Relaxed surfaces of Sc3Pd20Ge6 (Fm-3m)

Miller indices refer to the conventional cell with roughly a = 12.3 Å. A slab's termination, or an adsorbate's site, needn't be the most stable one. Unless it was free, the lattice is the bulk crystal's, which may come from another functional.

A (111) slab (12 Ge, 40 Pd and 6 Sc atoms), relaxed in r2SCAN:
58
Lattice="8.6777 0 0 -4.3388 7.5151 0 0 0 27.328" pbc="T T F"
Pd 4.339 0.038 7.677
Pd 2.203 3.738 7.677
Pd 6.475 3.738 7.677
Pd 1.682 0.971 7.882
Pd 6.995 0.971 7.882
Pd 4.339 5.572 7.882
Ge 0 2.706 7.976
Ge -1.995 6.162 7.976
Ge 1.995 6.162 7.976
Sc 4.339 2.505 8.661
Pd 0 5.01 9.035
Sc 0 0 10.098
Pd -1.423 2.607 10.15
Pd 1.423 2.607 10.15
Pd -2.793 4.98 10.15
Pd 2.793 4.98 10.15
Pd -1.37 7.444 10.15
Pd 1.37 7.444 10.15
Pd 4.339 2.505 11.218
Sc 0 5.01 11.762
Ge 2.327 1.344 12.036
Ge 6.35 1.344 12.036
Ge 4.339 4.828 12.036
Pd 0 1.741 12.557
Pd -2.831 6.645 12.557
Pd 2.831 6.645 12.557
Pd 4.339 0.019 12.791
Pd 2.186 3.748 12.791
Pd 6.492 3.748 12.791
Pd 2.186 1.262 14.538
Pd 6.492 1.262 14.538
Pd 4.339 4.991 14.538
Pd 0 3.269 14.771
Pd -1.508 5.88 14.771
Pd 1.508 5.88 14.771
Ge 4.339 0.182 15.292
Ge 2.327 3.666 15.292
Ge 6.35 3.666 15.292
Sc 0 0 15.566
Pd 4.339 2.505 16.11
Pd 2.793 0.03 17.178
Pd 5.885 0.03 17.178
Pd 1.423 2.404 17.178
Pd 7.255 2.404 17.178
Sc 0 5.01 17.23
Pd 2.969 5.081 17.178
Pd 5.709 5.081 17.178
Pd 0 0 18.293
Sc 4.339 2.505 18.667
Ge 0 2.304 19.352
Pd -1.682 4.039 19.446
Pd 1.682 4.039 19.446
Ge -2.343 6.363 19.352
Ge 2.343 6.363 19.352
Pd 0 6.953 19.446
Pd 2.203 1.272 19.651
Pd 6.475 1.272 19.651
Pd 4.339 4.972 19.651

A (511) slab (30 Ge, 100 Pd and 15 Sc atoms), relaxed in r2SCAN:
145
Lattice="8.6777 0 0 -4.3388 22.5453 0 0 0 26.0513" pbc="T T F"
Ge 4.269 6.411 7.595
Ge -2.218 17.793 7.651
Ge 2.262 17.879 7.664
Pd 6.668 9.714 7.851
Pd 0.027 16.929 7.906
Pd -0.035 0.638 8.016
Pd 6.016 4.77 8.034
Pd 4.31 13.59 7.973
Pd 2.447 2.004 8.085
Pd 6.137 1.972 8.119
Pd 2.433 4.907 8.118
Pd 2.035 12.06 8.057
Pd -0.06 3.385 8.219
Pd -1.932 12.429 8.177
Pd 0.185 14.001 8.323
Sc -0.166 6.027 8.522
Pd -2.163 15.435 8.613
Pd 2.303 15.586 8.598
Pd -2.948 19.896 8.628
Ge -0.03 10.91 8.708
Sc 0.012 19.922 8.732
Pd 2.996 19.911 8.719
Ge -2.287 22.2 8.686
Pd 2.529 7.576 8.813
Ge 2.256 22.183 8.77
Pd 6.068 7.351 8.895
Pd 4.384 17.481 9.041
Sc 4.418 11.226 9.143
Pd 4.314 0.253 9.386
Pd -0.045 8.527 9.691
Ge 4.385 15.155 9.843
Pd 4.276 3.066 9.863
Ge 1.778 3.45 9.918
Ge 6.812 3.497 9.92
Pd -1.491 17.977 10.085
Pd 1.443 17.981 10.096
Pd 2.006 10.404 10.241
Pd 2.706 13.425 10.346
Pd -1.993 10.499 10.417
Sc 0.023 15.277 10.414
Pd 4.359 21.725 10.429
Pd 5.905 13.399 10.528
Sc 4.225 5.728 10.595
Pd 4.337 8.779 10.702
Pd 1.241 5.744 10.785
Pd 0.002 12.49 10.773
Pd -1.522 20.92 10.811
Pd 2.058 1.19 10.933
Pd 6.608 1.193 10.921
Pd 1.503 20.97 10.925
Pd 7.196 5.705 11.05
Ge 2.015 8.104 11.135
Ge 6.662 8.139 11.167
Sc 4.343 19.138 11.283
Pd 2.923 16.234 11.477
Pd -0.031 3.282 11.624
Pd -2.855 16.202 11.563
Ge -0.027 19.173 11.657
Pd 4.361 11.177 12.075
Pd 5.709 3.639 12.175
Pd 2.818 3.797 12.197
Ge 2.08 11.973 12.17
Sc 4.309 0.808 12.349
Ge -0.046 0.853 12.322
Ge -2.016 12.026 12.333
Pd -0.062 16.827 12.506
Pd -0.01 7.564 12.582
Pd 1.338 14.174 12.925
Pd 2.105 18.743 12.861
Pd -2.165 18.794 12.921
Pd 2.748 6.694 12.988
Pd 5.479 7.062 12.996
Sc 4.339 14.195 13.026
Pd 2.165 9.596 13.131
Pd -1.338 14.217 13.126
Pd 3.198 21.329 13.055
Pd -2.748 21.696 13.063
Pd 6.573 9.647 13.19
Pd 0.062 11.563 13.546
Pd 0.01 20.827 13.469
Sc 0.029 5.037 13.702
Ge 4.385 4.993 13.729
Ge 2.016 16.364 13.718
Pd 1.521 2.048 13.854
Pd 7.307 2.206 13.876
Ge -2.08 16.418 13.881
Pd 4.316 17.214 13.976
Pd 4.37 2.563 14.428
Ge 0.027 9.218 14.394
Pd 2.855 12.189 14.488
Pd 5.755 12.156 14.575
Sc 4.335 9.252 14.768
Ge -2.015 20.287 14.917
Ge 2.016 20.251 14.884
Pd 5.821 0.14 15.001
Pd 2.281 4.655 15.118
Pd 6.409 4.652 15.13
Pd 7.175 7.421 15.126
Pd 1.522 7.471 15.24
Pd 3.097 0.101 15.266
Pd -0.002 15.9 15.278
Pd 4.34 19.611 15.349
Sc 0.114 0.117 15.456
Pd 2.773 14.991 15.523
Pd 4.318 6.666 15.623
Sc -0.023 13.114 15.637
Pd 1.993 17.892 15.635
Pd -2.706 14.965 15.705
Pd -2.006 17.986 15.811
Pd -1.443 10.409 15.955
Pd 1.491 10.413 15.966
Ge 6.204 2.348 16.131
Ge 2.561 2.395 16.133
Pd 0.063 2.779 16.188
Ge 4.293 13.235 16.208
Pd 0.045 19.864 16.36
Pd 0.025 5.592 16.665
Sc 4.26 17.164 16.909
Pd 4.294 10.909 17.011
Pd -2.529 20.814 17.238
Pd 2.609 21.04 17.157
Ge 6.422 6.207 17.282
Sc -0.012 8.468 17.319
Pd 5.682 8.479 17.332
Ge 0.03 17.481 17.343
Ge 2.287 6.19 17.366
Pd 2.948 8.494 17.424
Pd 2.163 12.956 17.439
Pd -2.303 12.804 17.453
Sc 0.166 22.363 17.529
Pd -0.185 14.389 17.729
Pd 4.399 2.46 17.833
Pd 1.906 0.938 17.933
Pd 6.879 3.874 17.932
Pd 1.932 15.962 17.874
Pd 7 1.076 18.018
Pd 1.892 3.841 17.966
Pd 4.374 5.207 18.035
Pd -2.035 16.331 17.994
Pd -0.027 11.461 18.145
Pd 4.367 14.8 18.079
Pd 2.01 18.676 18.2
Ge 6.416 10.512 18.388
Ge 2.218 10.597 18.4
Ge 4.408 21.98 18.456

A (211) slab (30 Ge, 100 Pd and 15 Sc atoms), relaxed in r2SCAN:
145
Lattice="8.6777 0 0 0 21.2559 0 0 0 28.3721" pbc="T T F"
Pd 0 4.617 7.79
Ge 2.304 5.371 7.78
Ge 6.374 5.371 7.78
Pd 2.14 2.865 8.135
Pd 6.538 2.865 8.135
Pd 1.35 9.547 8.554
Pd 7.328 9.547 8.554
Ge 4.339 1.9 8.7
Pd 4.339 4.486 8.922
Pd 2.62 0.213 9.164
Pd 6.058 0.213 9.164
Ge 4.339 12.241 9.189
Pd 4.339 9.764 9.301
Pd 0 14.921 9.255
Pd 0 20.443 9.308
Pd 2.993 7.005 9.418
Pd 5.685 7.005 9.418
Sc 0 7.157 9.413
Pd 2.895 14.192 9.35
Pd 5.783 14.192 9.35
Sc 0 1.88 9.467
Sc 0 12.421 9.755
Ge 2.041 19.208 9.96
Ge 6.637 19.208 9.96
Pd 1.504 4.731 10.146
Pd 7.174 4.731 10.146
Pd 4.339 18.414 10.091
Pd 2.104 16.718 10.308
Pd 6.574 16.718 10.308
Pd 2.331 11.495 10.499
Pd 6.347 11.495 10.499
Ge 2.389 9.034 10.62
Ge 6.288 9.034 10.62
Pd 2.921 2.488 10.792
Pd 5.756 2.488 10.792
Pd 0 9.498 11.098
Ge 0 16.082 11.409
Pd 0 18.556 11.41
Sc 4.339 15.866 11.546
Sc 4.339 21.217 11.519
Sc 4.339 5.259 11.574
Pd 1.494 14.137 11.611
Pd 7.183 14.137 11.611
Pd 1.386 21.191 11.634
Pd 7.292 21.191 11.634
Pd 4.339 13.175 11.665
Pd 4.339 8.01 11.84
Pd 0 2.751 11.874
Pd 1.508 7.123 11.894
Pd 7.17 7.123 11.894
Ge 0 5.225 12.007
Pd 2.793 18.809 12.367
Pd 5.885 18.809 12.367
Pd 0 11.769 12.513
Ge 2.365 12.247 12.888
Ge 6.313 12.247 12.888
Ge 2.024 1.894 12.98
Ge 6.654 1.894 12.98
Pd 2.162 4.435 13.004
Pd 6.516 4.435 13.004
Pd 2.202 9.772 13.033
Pd 6.476 9.772 13.033
Pd 4.339 2.474 13.347
Pd 1.49 16.614 13.266
Pd 7.188 16.614 13.266
Sc 0 19.432 13.989
Pd 0 0.868 14.086
Pd 4.339 16.805 14.107
Pd 2.839 21.179 14.125
Pd 5.839 21.179 14.125
Pd 2.839 7.162 14.248
Pd 5.839 7.162 14.248
Ge 4.339 9.067 14.159
Sc 0 14.171 14.186
Pd 3.005 14.171 14.186
Pd 5.672 14.171 14.186
Ge 4.339 19.274 14.213
Pd 0 6.217 14.286
Pd 4.339 11.536 14.265
Sc 0 8.909 14.383
Pd 4.339 4.611 15.025
Pd 1.49 11.727 15.106
Pd 7.188 11.727 15.106
Pd 2.202 18.569 15.339
Pd 6.476 18.569 15.339
Pd 2.162 2.651 15.368
Pd 6.516 2.651 15.368
Ge 2.024 5.191 15.392
Ge 6.654 5.191 15.392
Ge 2.365 16.094 15.484
Ge 6.313 16.094 15.484
Pd 0 16.572 15.859
Pd 2.793 9.532 16.005
Pd 5.885 9.532 16.005
Ge 0 1.86 16.365
Pd 0 4.334 16.498
Pd 4.339 20.331 16.533
Pd 1.508 21.218 16.478
Pd 7.17 21.218 16.478
Pd 1.386 7.15 16.738
Pd 7.292 7.15 16.738
Pd 4.339 15.166 16.707
Sc 4.339 1.826 16.798
Sc 4.339 12.475 16.827
Pd 1.494 14.204 16.761
Pd 7.183 14.204 16.761
Sc 4.339 7.124 16.853
Pd 0 9.785 16.962
Ge 0 12.259 16.963
Pd 0 18.843 17.274
Pd 2.921 4.597 17.58
Pd 5.756 4.597 17.58
Ge 2.389 19.307 17.752
Ge 6.288 19.307 17.752
Pd 2.331 16.846 17.873
Pd 6.347 16.846 17.873
Pd 2.104 11.623 18.064
Pd 6.574 11.623 18.064
Pd 1.504 2.354 18.226
Pd 7.174 2.354 18.226
Pd 4.339 9.927 18.281
Ge 2.041 9.134 18.412
Ge 6.637 9.134 18.412
Sc 0 15.92 18.617
Sc 0 5.205 18.905
Pd 2.993 0.081 18.954
Pd 5.685 0.081 18.954
Pd 2.895 14.149 19.022
Pd 5.783 14.149 19.022
Sc 0 21.184 18.959
Pd 0 7.898 19.064
Pd 0 13.421 19.117
Pd 4.339 18.577 19.071
Pd 2.62 6.872 19.208
Pd 6.058 6.872 19.208
Ge 4.339 16.1 19.183
Pd 4.339 2.6 19.45
Ge 4.339 5.186 19.672
Pd 1.35 18.794 19.818
Pd 7.328 18.794 19.818
Pd 2.14 4.22 20.237
Pd 6.538 4.22 20.237
Ge 2.304 1.714 20.592
Ge 6.374 1.714 20.592
Pd 0 2.468 20.582

A (311) slab (18 Ge, 60 Pd and 9 Sc atoms), relaxed in r2SCAN:
87
Lattice="8.6777 0 0 -4.3388 14.3903 0 0 0 25.0905" pbc="T T F"
Pd 4.339 14.332 7.571
Ge 2.055 4.405 7.727
Ge 6.623 4.405 7.727
Pd 2.992 8.775 7.704
Pd 5.685 8.775 7.704
Pd -1.449 13.615 7.792
Pd 1.449 13.615 7.792
Pd 4.339 3.59 7.906
Ge 0 11.658 7.966
Pd 2.12 1.922 8.345
Pd 6.557 1.922 8.345
Pd 0 9.211 8.43
Sc 4.339 11.953 8.481
Pd 0 3.899 9.049
Pd -1.375 6.418 8.965
Pd 1.375 6.418 8.965
Sc 4.339 6.577 8.961
Pd -2.014 11.094 9.342
Pd 2.014 11.094 9.342
Ge 0 1.451 9.487
Sc 4.339 1.255 9.735
Ge -1.958 8.656 9.815
Ge 1.958 8.656 9.815
Pd -2.86 13.921 10.019
Pd 2.86 13.921 10.019
Pd 2.829 4.286 10.124
Pd 5.848 4.286 10.124
Pd 4.339 9.217 10.211
Pd 0 12.987 10.22
Pd 1.495 2.242 11.247
Pd 7.183 2.242 11.247
Pd 0 7.846 11.157
Pd 4.339 11.676 11.296
Pd 2.846 6.976 11.389
Pd 5.832 6.976 11.389
Sc 0 5.156 11.515
Ge -1.988 12.267 11.566
Ge 1.988 12.267 11.566
Ge 4.339 5.106 11.868
Pd 4.339 2.618 12.096
Pd -2.149 9.819 12.063
Pd 2.149 9.819 12.063
Sc 0 0 12.545
Pd 3.006 0 12.545
Pd 5.672 0 12.545
Pd 2.19 4.571 13.028
Pd 6.488 4.571 13.028
Pd 0 11.772 12.995
Ge 0 9.284 13.222
Ge 2.351 2.124 13.524
Ge 6.327 2.124 13.524
Sc 4.339 9.234 13.575
Pd -1.493 7.415 13.701
Pd 1.493 7.415 13.701
Pd 0 2.714 13.794
Pd -2.844 12.148 13.844
Pd 2.844 12.148 13.844
Pd 4.339 6.544 13.933
Pd 4.339 1.403 14.871
Pd 0 5.173 14.879
Pd -1.51 10.104 14.967
Pd 1.51 10.104 14.967
Pd 1.479 0.469 15.072
Pd 7.199 0.469 15.072
Ge 2.38 5.734 15.276
Ge 6.297 5.734 15.276
Sc 0 13.135 15.355
Ge 4.339 12.939 15.604
Pd 2.325 3.296 15.748
Pd 6.353 3.296 15.748
Pd 4.339 10.492 16.041
Sc 0 7.814 16.13
Pd 2.963 7.972 16.125
Pd 5.714 7.972 16.125
Sc 0 2.437 16.609
Pd 4.339 5.179 16.66
Pd -2.219 12.468 16.746
Pd 2.219 12.468 16.746
Ge 4.339 2.732 17.125
Pd 0 10.8 17.185
Pd 2.89 0.775 17.299
Pd 5.787 0.775 17.299
Pd -1.347 5.615 17.387
Pd 1.347 5.615 17.387
Ge -2.284 9.986 17.364
Ge 2.284 9.986 17.364
Pd 0 0.058 17.52

A (221) slab (30 Ge, 100 Pd and 15 Sc atoms), relaxed in r2SCAN:
145
Lattice="8.6777 0 0 0 26.0331 0 0 0 25.1268" pbc="T T F"
Ge 0 8.458 7.438
Pd 2.816 16.342 7.961
Pd 5.862 16.342 7.961
Pd 2.075 7.243 8.074
Pd 6.603 7.243 8.074
Pd 4.339 13.748 8.053
Pd 0 25.207 8.131
Pd 4.339 0.649 8.194
Ge 2.423 25.182 8.181
Ge 6.254 25.182 8.181
Sc 4.339 8.596 8.282
Ge 2.298 12.402 8.359
Ge 6.379 12.402 8.359
Pd 1.492 10.073 8.521
Pd 7.185 10.073 8.521
Pd 1.657 1.499 8.61
Pd 7.021 1.499 8.61
Pd 1.351 18.483 8.619
Pd 7.327 18.483 8.619
Sc 4.339 18.649 8.782
Pd 4.339 23.766 8.853
Pd 4.339 11.095 9.002
Pd 2.18 4.305 9.075
Pd 6.498 4.305 9.075
Ge 0 3.194 9.199
Pd 0 12.4 9.168
Pd 3.018 21.235 9.24
Pd 5.66 21.235 9.24
Pd 4.339 6.105 9.565
Ge 4.339 15.592 9.639
Sc 0 16.045 9.711
Sc 4.339 2.855 9.776
Pd 1.681 23.531 9.839
Pd 6.996 23.531 9.839
Pd 2.148 14.388 9.936
Pd 6.53 14.388 9.936
Pd 0 20.929 9.931
Pd 0 7.867 9.966
Ge 2 6.393 10.356
Ge 6.678 6.393 10.356
Pd 2.729 8.746 10.519
Pd 5.949 8.746 10.519
Sc 0 0.072 10.58
Ge 1.958 19.61 10.642
Ge 6.72 19.61 10.642
Pd 2.964 26.008 10.563
Pd 5.713 26.008 10.563
Pd 2.881 17.277 10.717
Pd 5.797 17.277 10.717
Pd 2.229 11.65 10.901
Pd 6.448 11.65 10.901
Pd 0 5.027 11.057
Pd 1.452 2.485 11.226
Pd 7.225 2.485 11.226
Pd 0 18.153 11.219
Pd 4.339 19.671 11.35
Sc 0 10.207 11.381
Ge 4.339 10.351 11.359
Sc 4.339 23.09 11.441
Ge 0 22.865 11.452
Pd 0 13.424 11.669
Pd 2.89 4.701 11.879
Pd 5.788 4.701 11.879
Pd 4.339 15.152 12.091
Pd 2.127 21.654 12.052
Pd 6.551 21.654 12.052
Pd 4.339 2.127 12.256
Ge 2.312 13.677 12.347
Ge 6.366 13.677 12.347
Pd 1.427 15.942 12.537
Pd 7.251 15.942 12.537
Pd 1.358 7.231 12.563
Sc 4.339 7.231 12.563
Pd 7.32 7.231 12.563
Pd 1.427 24.554 12.59
Pd 7.251 24.554 12.59
Ge 2.312 0.786 12.78
Ge 6.366 0.786 12.78
Pd 4.339 12.335 12.871
Pd 4.339 25.344 13.036
Pd 2.127 18.842 13.075
Pd 6.551 18.842 13.075
Pd 2.89 9.762 13.248
Pd 5.788 9.762 13.248
Pd 0 1.039 13.458
Sc 0 4.256 13.746
Sc 4.339 17.406 13.685
Ge 0 17.631 13.675
Ge 4.339 4.112 13.768
Pd 4.339 20.825 13.777
Pd 1.452 11.978 13.901
Pd 7.225 11.978 13.901
Pd 0 22.343 13.908
Pd 0 9.436 14.07
Pd 2.229 2.813 14.226
Pd 6.448 2.813 14.226
Pd 2.881 23.219 14.409
Pd 5.797 23.219 14.409
Sc 0 14.391 14.547
Ge 1.958 20.886 14.484
Ge 6.72 20.886 14.484
Pd 2.729 5.716 14.608
Pd 5.949 5.716 14.608
Pd 2.964 14.488 14.564
Pd 5.713 14.488 14.564
Ge 2 8.07 14.77
Ge 6.678 8.07 14.77
Pd 2.148 0.074 15.191
Pd 6.53 0.074 15.191
Pd 0 6.596 15.161
Pd 0 19.567 15.196
Pd 1.681 16.965 15.288
Pd 6.996 16.965 15.288
Sc 4.339 11.608 15.35
Sc 0 24.451 15.416
Ge 4.339 24.904 15.487
Pd 4.339 8.358 15.562
Ge 0 11.269 15.927
Pd 3.018 19.261 15.887
Pd 5.66 19.261 15.887
Pd 0 2.063 15.959
Pd 4.339 3.368 16.124
Pd 2.18 10.158 16.051
Pd 6.498 10.158 16.051
Pd 4.339 16.73 16.274
Sc 4.339 21.847 16.345
Pd 1.657 12.964 16.517
Pd 7.021 12.964 16.517
Pd 1.351 22.012 16.508
Pd 7.327 22.012 16.508
Pd 1.492 4.39 16.606
Pd 7.185 4.39 16.606
Ge 2.298 2.061 16.767
Ge 6.379 2.061 16.767
Sc 4.339 5.867 16.845
Pd 4.339 13.814 16.933
Ge 2.423 15.314 16.946
Ge 6.254 15.314 16.946
Pd 0 15.289 16.996
Pd 4.339 0.715 17.074
Pd 2.075 7.22 17.052
Pd 6.603 7.22 17.052
Pd 2.816 24.154 17.166
Pd 5.862 24.154 17.166
Ge 0 6.005 17.689

A (531) slab (30 Ge, 100 Pd and 15 Sc atoms), relaxed in r2SCAN with the first 49 atoms held:
145
Lattice="15.0302 0 0 -2.505 14.82 0 0 0 25.1524" pbc="T T F"
Pd 2.505 4.255 11.055
Ge 1.355 6.477 11.14
Pd -0.863 7.476 11.087
Pd 8.788 11.606 11.089
Pd 1.273 11.668 11.122
Pd 4.926 2.498 11.156
Pd 10.104 2.498 11.156
Pd 0 2.626 11.226
Pd -1.642 12.34 11.226
Ge 8.87 6.788 11.31
Sc 7.515 13.973 11.352
Ge 0.205 13.904 11.479
Pd 7.556 8.899 11.599
Pd 1.726 8.789 11.801
Sc 7.515 3.811 11.871
Pd 10.799 13.653 11.94
Pd 4.969 13.543 12.143
Ge 12.32 8.538 12.262
Ge 6.16 0.833 12.432
Sc 5.01 8.469 12.389
Pd 0 4.996 12.516
Pd -0.863 10.101 12.516
Ge 13.675 1.145 12.601
Pd 4.926 5.124 12.585
Pd 10.104 5.124 12.585
Pd 11.252 10.773 12.619
Pd 0.863 0.146 12.655
Pd 12.525 3.367 12.686
Pd 3.737 10.835 12.653
Pd 10.02 8.066 13.129
Pd 3.778 0.597 13.163
Pd 11.293 0.659 13.197
Pd 2.589 6.309 13.23
Pd 12.441 6.309 13.23
Ge 8.87 10.287 13.214
Pd 6.652 11.287 13.161
Pd 8.378 1.331 13.3
Pd 7.515 6.437 13.3
Sc 2.505 2.964 13.426
Ge 1.355 10.599 13.384
Ge 10.225 2.895 13.554
Pd 0.041 12.71 13.673
Sc 0 7.622 13.945
Pd 9.241 12.6 13.876
Pd 5.789 2.644 14.015
Pd -0.041 2.534 14.217
Ge 4.805 12.349 14.336
Ge 13.675 4.644 14.506
Sc 12.525 12.279 14.464
Pd 7.444 1.04 7.709
Pd 1.627 0.919 7.971
Ge 12.321 0.901 8.013
Ge 3.587 7.962 8.099
Pd 5.087 6.056 8.161
Sc 5.007 11.155 8.163
Pd 11.664 5.74 8.264
Ge 11.217 8.297 8.377
Pd 13.6 7.702 8.502
Pd 2.548 12.377 8.457
Pd 12.663 12.84 8.477
Pd 13.942 2.658 8.639
Pd 11.221 3.05 8.602
Pd 3.672 3.151 8.632
Sc 5.01 0.902 8.654
Pd 10.029 10.476 8.66
Pd 7.408 12.409 8.724
Ge 8.83 2.746 8.906
Pd 9.977 0.427 8.988
Ge 1.27 3.083 9.037
Pd 6.492 3.419 8.969
Pd 1.305 7.71 9.015
Pd 8.893 7.891 9.126
Pd 0.181 13.542 9.11
Pd 5.044 13.589 9.134
Pd 5.707 8.62 9.241
Ge 7.708 10.037 9.179
Pd 9.802 13.601 9.189
Pd -0.009 5.203 9.468
Pd 3.101 9.827 9.644
Sc -0.003 9.91 9.664
Pd 9.397 4.957 9.754
Sc 14.989 0.139 9.884
Pd 12.405 9.749 10.084
Ge 4.803 4.759 10.15
Ge 11.212 11.904 10.221
Sc 12.588 4.664 10.438
Pd 7.568 1.188 10.457
Pd 12.41 1.254 10.521
Pd 6.636 6.35 10.494
Pd 3.716 6.99 10.522
Ge 3.669 12.108 10.548
Pd 2.512 1.384 10.589
Pd 11.254 7.071 10.603
Pd 5.84 10.986 10.653
Pd 2.529 14.306 10.73
Pd 6.706 13.886 14.48
Pd 7.428 8.832 14.601
Pd 2.646 8.88 14.581
Pd 8.383 3.956 14.731
Ge 6.164 4.98 14.701
Pd 12.445 8.856 14.675
Pd 3.663 14.563 14.669
Pd 11.286 14.705 14.722
Pd 5.026 7.184 14.846
Pd 2.506 11.923 15.025
Pd 1.731 0.358 15.197
Pd 0.947 5.039 15.236
Pd 11.31 4.406 15.259
Pd 3.838 4.471 15.334
Pd 10.109 10.144 15.274
Pd -0.164 10.228 15.314
Sc 9.911 6.723 15.393
Pd 4.964 10.164 15.44
Ge 8.899 14.433 15.502
Ge 1.331 14.068 15.588
Pd 10.184 1.772 15.759
Ge 2.728 6.591 15.751
Pd 4.318 1.584 15.949
Sc 7.509 11.489 15.916
Sc 7.591 1.463 16.062
Pd 13.18 6.469 16.075
Pd 7.466 6.299 16.33
Pd 1.865 2.808 16.438
Ge -0.089 1.334 16.607
Pd -0.168 12.509 16.641
Pd 10.159 12.632 16.572
Pd 13.758 3.513 16.66
Pd 0.866 7.89 16.654
Pd 5.034 12.888 16.66
Pd 6.318 3.68 16.787
Ge 6.157 8.453 16.799
Pd 12.47 10.936 16.82
Ge -1.381 8.755 16.926
Sc 1.982 10.393 17.007
Pd 12.55 13.756 16.997
Pd 12.579 0.953 17.148
Pd 3.703 8.351 17.131
Pd 8.523 8.813 17.124
Pd 9.246 4.12 17.22
Pd 11.244 8.343 17.169
Pd 7.309 14.156 17.241
Ge 11.461 3.135 17.421
Pd 2.47 12.951 17.517
Ge 3.98 3.341 17.572
Ge 10.146 10.52 17.782

A (110) slab (18 Ge, 60 Pd and 9 Sc atoms), relaxed in r2SCAN with the first 29 atoms held:
87
Lattice="8.6777 0 0 0 12.2721 0 0 0 26.5671" pbc="T T F"
Pd 4.339 6.136 11.789
Pd 1.495 2.114 11.934
Pd 7.183 2.114 11.934
Pd 1.495 10.158 11.934
Pd 7.183 10.158 11.934
Ge 1.992 6.136 12.431
Ge 6.686 6.136 12.431
Pd 4.339 1.509 12.644
Pd 0 4.627 12.574
Pd 0 7.645 12.574
Pd 4.339 10.763 12.644
Ge 2.347 0 12.786
Ge 6.331 0 12.786
Pd 2.844 4.022 13.284
Pd 5.834 4.022 13.284
Pd 2.844 8.25 13.284
Pd 5.834 8.25 13.284
Pd 0 0 13.429
Pd 2.205 1.509 14.778
Pd 6.473 1.509 14.778
Ge 4.339 2.817 14.778
Sc 0 3.068 14.778
Pd 1.349 6.136 14.778
Sc 4.339 6.136 14.778
Pd 7.328 6.136 14.778
Sc 0 9.204 14.778
Ge 4.339 9.455 14.778
Pd 2.205 10.763 14.778
Pd 6.473 10.763 14.778
Pd 0 0 7.855
Ge 2.431 0 7.891
Ge 6.247 0 7.891
Pd 3.01 3.961 7.927
Pd 5.667 3.961 7.927
Pd 3.01 8.311 7.927
Pd 5.667 8.311 7.927
Pd 4.339 1.486 8.258
Ge 1.975 6.136 8.252
Ge 6.703 6.136 8.252
Pd 4.339 10.786 8.258
Pd 0 4.658 8.357
Pd 0 7.614 8.357
Pd 1.575 2.026 9.057
Pd 7.103 2.026 9.057
Pd 4.339 6.136 9.103
Pd 1.575 10.246 9.057
Pd 7.103 10.246 9.057
Pd 2.974 0 10.423
Pd 5.704 0 10.423
Sc 4.339 3.157 10.42
Ge 0 3.332 10.403
Pd 2.099 4.681 10.437
Pd 6.579 4.681 10.437
Pd 2.099 7.591 10.437
Pd 6.579 7.591 10.437
Ge 0 8.94 10.403
Sc 4.339 9.116 10.42
Sc 0 0 10.517
Pd 0 0 16.119
Pd 2.805 3.982 16.273
Pd 5.873 3.982 16.273
Pd 2.805 8.29 16.273
Pd 5.873 8.29 16.273
Ge 2.32 0 16.782
Ge 6.357 0 16.782
Pd 4.339 1.466 16.847
Pd 4.339 10.806 16.847
Pd 0 4.577 17.024
Pd 0 7.696 17.024
Ge 1.996 6.136 17.127
Ge 6.682 6.136 17.127
Pd 1.507 2.127 17.838
Pd 7.17 2.127 17.838
Pd 1.507 10.145 17.838
Pd 7.17 10.145 17.838
Pd 4.339 6.136 17.965
Sc 4.339 3.338 18.601
Sc 4.339 8.935 18.601
Sc 0 0 18.821
Pd 2.943 0 19.069
Pd 5.735 0 19.069
Pd 2.075 4.643 19.059
Pd 6.603 4.643 19.059
Pd 2.075 7.629 19.059
Pd 6.603 7.629 19.059
Ge 0 3.332 19.384
Ge 0 8.94 19.384
